Relaxed crystal structures

RbLuO2 (P63/mmc), relaxed in PBE:
{"group": "P6_3/mmc", "cell": {"a": 3.434, "c": 13.067}, "sites": [["Rb", "2c", "1/3", "2/3", 0.25], ["Lu", "2a", 0, 0, 0], ["O", "4f", "1/3", "2/3", 0.5869]]}

NaLuO2 (P63/mmc), relaxed in PBE:
{"group": "P6_3/mmc", "cell": {"a": 3.338, "c": 11.333}, "sites": [["Na", "2c", "1/3", "2/3", 0.25], ["Lu", "2a", 0, 0, 0], ["O", "4f", "1/3", "2/3", 0.6031]]}

LuO2H (P63/mmc), relaxed in PBE:
{"group": "P6_3/mmc", "cell": {"a": 3.435, "c": 9.19}, "sites": [["H", "2c", "1/3", "2/3", 0.25], ["Lu", "2a", 0, 0, 0], ["O", "4f", "1/3", "2/3", 0.117]]}

RbYO2 (P63/mmc), relaxed in PBE:
{"group": "P6_3/mmc", "cell": {"a": 3.505, "c": 13.103}, "sites": [["Rb", "2c", "1/3", "2/3", 0.25], ["Y", "2a", 0, 0, 0], ["O", "4f", "1/3", "2/3", 0.5876]]}

KLaO2 (P63/mmc), relaxed in PBE:
{"group": "P6_3/mmc", "cell": {"a": 3.725, "c": 12.696}, "sites": [["K", "2c", "1/3", "2/3", 0.25], ["La", "2a", 0, 0, 0], ["O", "4f", "1/3", "2/3", 0.595]]}

NaYO2 (P63/mmc), relaxed in PBE:
{"group": "P6_3/mmc", "cell": {"a": 3.412, "c": 11.395}, "sites": [["Na", "2c", "1/3", "2/3", 0.25], ["Y", "2a", 0, 0, 0], ["O", "4f", "1/3", "2/3", 0.6034]]}

SrMgO2 (P63/mmc), relaxed in PBE:
{"group": "P6_3/mmc", "cell": {"a": 3.307, "c": 11.141}, "sites": [["Sr", "2c", "1/3", "2/3", 0.25], ["Mg", "2a", 0, 0, 0], ["O", "4f", "1/3", "2/3", 0.606]]}
